Relaxed structures from a DFT study of Sn on Al's site in Al (Fm-3m)

They can include metastable forms and reference structures, such as a clean host or a free molecule. Learned potentials proposed many of the starting structures, and made any amorphous part.

A periodic cell (Al215Sn), relaxed in r2SCAN:
216
Lattice="0 11.9864 11.9864 11.9864 0 11.9864 11.9864 11.9864 0" pbc="T T T"
Sn 0 0 0
Al 2.057 2.057 0
Al 4.013 4.013 0
Al 5.993 5.993 0
Al 7.974 7.974 0
Al 9.929 9.929 0
Al 4.009 2.007 2.007
Al 2.007 4.009 2.007
Al 5.998 3.997 1.999
Al 3.997 5.998 1.999
Al 7.989 5.989 1.999
Al 5.989 7.989 1.999
Al 9.979 7.977 2.007
Al 7.977 9.979 2.007
Al 2.057 0 2.057
Al 0 2.057 2.057
Al 11.986 9.929 2.057
Al 9.929 11.986 2.057
Al 4.013 0 4.013
Al 2.007 2.007 4.009
Al 5.998 1.999 3.997
Al 0 4.013 4.013
Al 4 4 4
Al 7.992 3.995 3.995
Al 1.999 5.998 3.997
Al 5.993 5.993 3.996
Al 9.987 5.989 3.997
Al 3.995 7.992 3.995
Al 7.987 7.987 4
Al 11.986 7.974 4.013
Al 5.989 9.987 3.997
Al 9.979 9.979 4.009
Al 7.974 11.986 4.013
Al 11.986 11.986 3.99
Al 5.993 0 5.993
Al 3.997 1.999 5.998
Al 7.989 1.999 5.989
Al 1.999 3.997 5.998
Al 5.993 3.996 5.993
Al 9.987 3.997 5.989
Al 0 5.993 5.993
Al 3.996 5.993 5.993
Al 7.99 5.993 5.993
Al 11.986 5.993 5.993
Al 1.999 7.989 5.989
Al 5.993 7.99 5.993
Al 9.987 7.989 5.998
Al 13.986 7.989 5.998
Al 3.997 9.987 5.989
Al 7.989 9.987 5.998
Al 11.986 9.989 5.994
Al 15.984 9.987 5.998
Al 5.993 11.986 5.993
Al 9.989 11.986 5.994
Al 13.984 11.986 5.994
Al 7.989 13.986 5.998
Al 11.986 13.984 5.994
Al 9.987 15.984 5.998
Al 7.974 0 7.974
Al 5.989 1.999 7.989
Al 9.979 2.007 7.977
Al 3.995 3.995 7.992
Al 7.987 4 7.987
Al 11.986 4.013 7.974
Al 1.999 5.989 7.989
Al 5.993 5.993 7.99
Al 9.987 5.998 7.989
Al 13.986 5.998 7.989
Al 0 7.974 7.974
Al 4 7.987 7.987
Al 7.992 7.992 7.992
Al 11.986 7.992 7.992
Al 15.981 7.992 7.992
Al 2.007 9.979 7.977
Al 5.998 9.987 7.989
Al 9.989 9.989 7.992
Al 13.984 9.989 7.992
Al 17.975 9.987 7.989
Al 4.013 11.986 7.974
Al 7.992 11.986 7.992
Al 11.986 11.986 7.991
Al 15.98 11.986 7.992
Al 5.998 13.986 7.989
Al 9.989 13.984 7.992
Al 13.984 13.984 7.992
Al 7.992 15.981 7.992
Al 11.986 15.98 7.992
Al 9.987 17.975 7.989
Al 9.929 0 9.929
Al 11.986 2.057 9.929
Al 0 9.929 9.929
Al 2.057 11.986 9.929
Al 7.977 2.007 9.979
Al 5.989 3.997 9.987
Al 9.979 4.009 9.979
Al 3.997 5.989 9.987
Al 7.989 5.998 9.987
Al 11.986 5.994 9.989
Al 15.984 5.998 9.987
Al 2.007 7.977 9.979
Al 5.998 7.989 9.987
Al 9.989 7.992 9.989
Al 13.984 7.992 9.989
Al 17.975 7.989 9.987
Al 4.009 9.979 9.979
Al 7.992 9.989 9.989
Al 11.986 9.989 9.989
Al 15.981 9.989 9.989
Al 5.994 11.986 9.989
Al 9.989 11.986 9.989
Al 13.983 11.986 9.989
Al 17.979 11.986 9.989
Al 7.992 13.984 9.989
Al 11.986 13.983 9.989
Al 15.981 13.984 9.989
Al 5.998 15.984 9.987
Al 9.989 15.981 9.989
Al 13.984 15.981 9.989
Al 7.989 17.975 9.987
Al 11.986 17.979 9.989
Al 9.929 2.057 11.986
Al 7.974 4.013 11.986
Al 11.986 3.99 11.986
Al 5.993 5.993 11.986
Al 9.989 5.994 11.986
Al 13.984 5.994 11.986
Al 4.013 7.974 11.986
Al 7.992 7.992 11.986
Al 11.986 7.991 11.986
Al 15.98 7.992 11.986
Al 2.057 9.929 11.986
Al 5.994 9.989 11.986
Al 9.989 9.989 11.986
Al 13.983 9.989 11.986
Al 17.979 9.989 11.986
Al 3.99 11.986 11.986
Al 7.991 11.986 11.986
Al 11.986 11.986 11.986
Al 15.982 11.986 11.986
Al 19.983 11.986 11.986
Al 5.994 13.984 11.986
Al 9.989 13.983 11.986
Al 13.983 13.983 11.986
Al 17.979 13.984 11.986
Al 7.992 15.98 11.986
Al 11.986 15.982 11.986
Al 15.98 15.98 11.986
Al 9.989 17.979 11.986
Al 13.984 17.979 11.986
Al 11.986 19.983 11.986
Al 7.989 5.998 13.986
Al 11.986 5.994 13.984
Al 5.998 7.989 13.986
Al 9.989 7.992 13.984
Al 13.984 7.992 13.984
Al 7.992 9.989 13.984
Al 11.986 9.989 13.983
Al 15.981 9.989 13.984
Al 5.994 11.986 13.984
Al 9.989 11.986 13.983
Al 13.983 11.986 13.983
Al 17.979 11.986 13.984
Al 7.992 13.984 13.984
Al 11.986 13.983 13.983
Al 15.981 13.984 13.984
Al 19.963 13.994 13.994
Al 9.989 15.981 13.984
Al 13.984 15.981 13.984
Al 17.975 15.984 13.986
Al 21.966 15.996 13.994
Al 11.986 17.979 13.984
Al 15.984 17.975 13.986
Al 13.994 19.963 13.994
Al 15.996 21.966 13.994
Al 9.987 5.998 15.984
Al 7.992 7.992 15.981
Al 11.986 7.992 15.98
Al 5.998 9.987 15.984
Al 9.989 9.989 15.981
Al 13.984 9.989 15.981
Al 7.992 11.986 15.98
Al 11.986 11.986 15.982
Al 15.98 11.986 15.98
Al 9.989 13.984 15.981
Al 13.984 13.984 15.981
Al 17.975 13.986 15.984
Al 21.966 13.994 15.996
Al 11.986 15.98 15.98
Al 15.981 15.981 15.981
Al 19.973 15.986 15.986
Al 13.986 17.975 15.984
Al 17.98 17.98 15.983
Al 15.986 19.973 15.986
Al 13.994 21.966 15.996
Al 9.987 7.989 17.975
Al 7.989 9.987 17.975
Al 11.986 9.989 17.979
Al 9.989 11.986 17.979
Al 13.984 11.986 17.979
Al 11.986 13.984 17.979
Al 15.984 13.986 17.975
Al 13.986 15.984 17.975
Al 17.98 15.983 17.98
Al 15.983 17.98 17.98
Al 19.976 17.98 17.98
Al 17.98 19.976 17.98
Al 11.986 11.986 19.983
Al 13.994 13.994 19.963
Al 15.986 15.986 19.973
Al 17.98 17.98 19.976
Al 19.973 19.973 19.973
Al 21.966 21.966 19.963
Al 15.996 13.994 21.966
Al 13.994 15.996 21.966
Al 21.966 19.963 21.966
Al 19.963 21.966 21.966
